Relaxed structures: Fm-3m Al(111) on I4/mcm KInTe2(110)

19 cells of Al(111) on 3 of KInTe2(110), with [5-3-2] along [1-10]; the film is strained by +3.6% and −0.6% in the plane and −0.9% along its normal. The learned potential PET-MAD placed the film on the substrate, for up to three pairs of terminations. DFT then relaxed up to 6 Å on each side of the interface, with the rest of the substrate held and the rest of the film rigid, and the same atoms of each slab alone.

The interface (Al114In24K24Te48), relaxed in r2SCAN+rVV10:
210
Lattice="-10.4469 6.2857 0 -0.4495 -12.5713 0 0 0 51.2" pbc="T T F"
K -4.719 -7.862 6.692
K -8.052 -1.577 6.692
K -0.937 -1.577 6.692
Te -3.051 -11.002 7.163
Te -6.383 -4.716 7.163
Te -9.715 1.57 7.163
In -2.094 -9.46 9.356
Te -6.452 -8.946 9.391
Te -2.993 -6.771 9.392
In -7.351 -6.258 9.352
In -0.236 -6.258 9.352
In -5.426 -3.174 9.356
Te -9.784 -2.66 9.391
Te -2.67 -2.66 9.391
Te -6.326 -0.485 9.392
In -3.569 0.027 9.352
In -8.759 3.112 9.356
Te -9.658 5.8 9.392
Te -6.392 -4.717 11.507
Te -9.724 1.569 11.507
Te -2.61 1.569 11.507
K -4.727 -7.857 12.414
K -9.951 -4.714 12.414
K -2.836 -4.714 12.414
K -8.06 -1.571 12.414
K -0.946 -1.571 12.414
K -6.169 1.571 12.414
Te -1.17 -7.857 13.309
Te -4.503 -1.571 13.309
Te -7.835 4.714 13.309
In -2.116 -9.428 15.462
In -7.339 -6.286 15.462
In -0.225 -6.286 15.462
Te -4.548 -5.824 15.462
Te -8.239 -3.604 15.462
Te -1.125 -3.604 15.462
In -5.448 -3.143 15.462
In -3.557 0 15.462
Te -7.881 0.461 15.462
Te -0.766 0.461 15.462
Te -4.457 2.682 15.462
In -8.781 3.143 15.462
Te -1.17 -7.857 17.616
Te -4.503 -1.571 17.616
Te -7.835 4.714 17.616
K -4.727 -7.857 18.511
K -9.951 -4.714 18.511
K -2.836 -4.714 18.511
K -8.06 -1.571 18.511
K -0.946 -1.571 18.511
K -6.169 1.571 18.511
Te -6.394 -4.714 19.405
Te -9.726 1.571 19.405
Te -2.612 1.571 19.405
In -2.116 -9.428 21.558
Te -3.015 -6.747 21.558
In -7.339 -6.286 21.558
In -0.225 -6.286 21.558
In -5.448 -3.143 21.558
Te -9.772 -2.682 21.558
Te -2.657 -2.682 21.558
Te -6.348 -0.461 21.558
In -3.557 0 21.558
In -8.781 3.143 21.558
Te -5.99 3.604 21.558
Te -9.68 5.825 21.558
Te -6.394 -4.714 23.712
Te -9.726 1.571 23.712
Te -2.612 1.571 23.712
K -4.727 -7.857 24.607
K -9.951 -4.714 24.607
K -2.836 -4.714 24.607
K -8.06 -1.571 24.607
K -0.946 -1.571 24.607
K -6.169 1.571 24.607
Te -1.174 -7.857 25.52
Te -4.498 -1.57 25.507
Te -7.837 4.712 25.515
Te -4.888 -9.886 27.587
Te -4.586 -5.825 27.591
Te -8.209 -3.586 27.588
Te -1.086 -3.6 27.61
In -3.546 0 27.645
Te -7.915 0.442 27.595
Te -0.784 0.452 27.59
In -2.127 -9.435 27.651
In -7.346 -6.287 27.657
In -0.227 -6.298 27.667
In -5.45 -3.126 27.654
In -8.771 3.144 27.664
Te -8.277 -7.85 29.884
Te -1.226 -7.881 29.875
Te -4.456 -1.555 29.862
K -9.934 -4.685 30.193
K -2.852 -4.722 30.196
K -6.178 1.542 30.191
Al -1.333 -8.648 33.041
Al -6.933 -7.996 33.12
Al -4.441 -0.707 33.065
Al -3.108 -10.955 33.195
Al -4.137 -8.32 33.199
Al -5.165 -5.675 33.218
Al -0.608 -3.677 33.221
Al -6.201 -3.035 33.211
Al -8.988 -2.687 33.24
Al -1.638 -1.04 33.206
Al -10.019 -0.028 33.21
Al -9.293 4.921 33.151
Al -2.366 -6.018 33.323
Al -7.96 -5.338 33.252
Al -3.403 -3.346 33.307
Al -7.23 -0.387 33.25
Al -8.254 2.27 33.253
Al -10.777 -5.017 33.355
Al -5.437 1.945 33.358
Al -1.617 -10.292 35.544
Al -2.639 -7.683 35.536
Al -5.443 -7.334 35.518
Al -8.235 -7.011 35.521
Al -6.457 -4.682 35.536
Al -1.893 -2.693 35.55
Al -4.705 -2.356 35.54
Al -7.497 -2.043 35.542
Al -10.306 -1.711 35.521
Al -2.94 -0.049 35.513
Al -5.719 0.258 35.55
Al -8.521 0.607 35.542
Al -9.553 3.261 35.534
Al -4.388 -9.966 35.551
Al -0.857 -5.338 35.555
Al -3.675 -5.022 35.566
Al -9.246 -4.349 35.564
Al -0.138 -0.406 35.551
Al -6.757 2.938 35.56
Al -2.906 -9.322 37.824
Al -5.703 -8.991 37.824
Al -1.138 -7.006 37.824
Al -3.935 -6.675 37.824
Al -6.731 -6.345 37.824
Al -9.528 -6.014 37.824
Al -2.167 -4.36 37.824
Al -4.963 -4.029 37.824
Al -7.76 -3.698 37.824
Al -10.556 -3.367 37.824
Al -0.399 -2.044 37.824
Al -3.196 -1.713 37.824
Al -5.992 -1.382 37.824
Al -8.789 -1.051 37.824
Al -1.428 0.603 37.824
Al -4.224 0.933 37.824
Al -7.021 1.264 37.824
Al -9.817 1.595 37.824
Al -8.05 3.911 37.824
Al -1.385 -8.66 40.099
Al -4.181 -8.33 40.099
Al -6.978 -7.999 40.099
Al -2.413 -6.014 40.099
Al -5.21 -5.683 40.099
Al -8.006 -5.352 40.099
Al -10.803 -5.021 40.099
Al -0.645 -3.698 40.099
Al -3.442 -3.367 40.099
Al -6.239 -3.036 40.099
Al -9.035 -2.706 40.099
Al -1.674 -1.051 40.099
Al -4.471 -0.721 40.099
Al -7.267 -0.39 40.099
Al -10.064 -0.059 40.099
Al -2.703 1.595 40.099
Al -5.499 1.926 40.099
Al -8.296 2.257 40.099
Al -9.325 4.903 40.099
Al -1.644 -10.295 42.368
Al -4.441 -9.964 42.368
Al -2.673 -7.648 42.368
Al -5.469 -7.318 42.368
Al -8.266 -6.987 42.368
Al -0.905 -5.333 42.368
Al -3.702 -5.002 42.368
Al -6.498 -4.671 42.368
Al -9.295 -4.34 42.368
Al -1.934 -2.686 42.368
Al -4.73 -2.355 42.368
Al -7.527 -2.024 42.368
Al -10.323 -1.694 42.368
Al -0.166 -0.37 42.368
Al -2.963 -0.039 42.368
Al -5.759 0.291 42.368
Al -8.556 0.622 42.368
Al -6.788 2.938 42.368
Al -9.584 3.269 42.368
Al -2.932 -9.294 44.666
Al -5.728 -8.963 44.666
Al -1.164 -6.978 44.666
Al -3.961 -6.647 44.666
Al -6.757 -6.317 44.666
Al -9.553 -5.986 44.666
Al -2.193 -4.332 44.666
Al -4.989 -4.001 44.666
Al -7.786 -3.67 44.666
Al -10.582 -3.339 44.666
Al -0.425 -2.016 44.666
Al -3.221 -1.685 44.666
Al -6.018 -1.354 44.666
Al -8.814 -1.023 44.666
Al -1.454 0.631 44.666
Al -4.25 0.962 44.666
Al -7.047 1.292 44.666
Al -9.843 1.623 44.666
Al -8.075 3.939 44.666

The strained slab of Fm-3m Al(111) alone (Al114), relaxed in r2SCAN+rVV10:
114
Lattice="-10.4469 6.2857 0 -0.4495 -12.5713 0 0 0 25.6" pbc="T T F"
Al -1.355 -8.661 7.096
Al -4.152 -8.331 7.096
Al -6.948 -8 7.096
Al -2.384 -6.015 7.096
Al -5.181 -5.684 7.096
Al -7.977 -5.353 7.096
Al -10.773 -5.022 7.096
Al -0.616 -3.699 7.096
Al -3.413 -3.368 7.096
Al -6.209 -3.037 7.096
Al -9.006 -2.706 7.096
Al -1.645 -1.052 7.096
Al -4.441 -0.721 7.096
Al -7.238 -0.391 7.096
Al -10.034 -0.06 7.096
Al -2.674 1.594 7.096
Al -5.47 1.925 7.096
Al -8.267 2.256 7.096
Al -9.295 4.902 7.096
Al -1.605 -10.302 9.394
Al -4.402 -9.971 9.394
Al -2.634 -7.655 9.394
Al -5.431 -7.324 9.394
Al -8.227 -6.993 9.394
Al -0.866 -5.339 9.394
Al -3.663 -5.008 9.394
Al -6.459 -4.678 9.394
Al -9.256 -4.347 9.394
Al -1.895 -2.693 9.394
Al -4.692 -2.362 9.394
Al -7.488 -2.031 9.394
Al -10.285 -1.7 9.394
Al -0.127 -0.377 9.394
Al -2.924 -0.046 9.394
Al -5.72 0.285 9.394
Al -8.517 0.616 9.394
Al -6.749 2.931 9.394
Al -9.546 3.262 9.394
Al -2.897 -9.286 11.661
Al -5.694 -8.955 11.661
Al -1.13 -6.97 11.661
Al -3.926 -6.64 11.661
Al -6.723 -6.309 11.661
Al -9.519 -5.978 11.661
Al -2.158 -4.324 11.661
Al -4.955 -3.993 11.661
Al -7.751 -3.662 11.661
Al -10.548 -3.331 11.661
Al -0.391 -2.008 11.661
Al -3.187 -1.677 11.661
Al -5.984 -1.346 11.661
Al -8.78 -1.016 11.661
Al -1.419 0.638 11.661
Al -4.216 0.969 11.661
Al -7.012 1.3 11.661
Al -9.809 1.631 11.661
Al -8.041 3.947 11.661
Al -3.144 -10.94 13.936
Al -1.376 -8.625 13.936
Al -4.172 -8.294 13.936
Al -6.969 -7.963 13.936
Al -2.405 -5.978 13.936
Al -5.201 -5.647 13.936
Al -7.998 -5.316 13.936
Al -10.794 -4.985 13.936
Al -0.637 -3.662 13.936
Al -3.433 -3.331 13.936
Al -6.23 -3.001 13.936
Al -9.026 -2.67 13.936
Al -1.666 -1.016 13.936
Al -4.462 -0.685 13.936
Al -7.259 -0.354 13.936
Al -10.055 -0.023 13.936
Al -5.491 1.962 13.936
Al -8.287 2.293 13.936
Al -9.316 4.939 13.936
Al -1.636 -10.259 16.205
Al -4.432 -9.928 16.205
Al -2.664 -7.613 16.205
Al -5.461 -7.282 16.205
Al -8.257 -6.951 16.205
Al -0.897 -5.297 16.205
Al -3.693 -4.966 16.205
Al -6.49 -4.635 16.205
Al -9.286 -4.304 16.205
Al -1.925 -2.65 16.205
Al -4.722 -2.319 16.205
Al -7.518 -1.989 16.205
Al -10.315 -1.658 16.205
Al -0.158 -0.334 16.205
Al -2.954 -0.004 16.205
Al -5.751 0.327 16.205
Al -8.547 0.658 16.205
Al -6.779 2.974 16.205
Al -9.576 3.305 16.205
Al -2.923 -9.258 18.504
Al -5.72 -8.927 18.504
Al -1.155 -6.942 18.504
Al -3.952 -6.612 18.504
Al -6.748 -6.281 18.504
Al -9.545 -5.95 18.504
Al -2.184 -4.296 18.504
Al -4.981 -3.965 18.504
Al -7.777 -3.634 18.504
Al -10.574 -3.303 18.504
Al -0.416 -1.98 18.504
Al -3.213 -1.649 18.504
Al -6.009 -1.318 18.504
Al -8.806 -0.988 18.504
Al -1.445 0.666 18.504
Al -4.242 0.997 18.504
Al -7.038 1.328 18.504
Al -9.835 1.659 18.504
Al -8.067 3.975 18.504
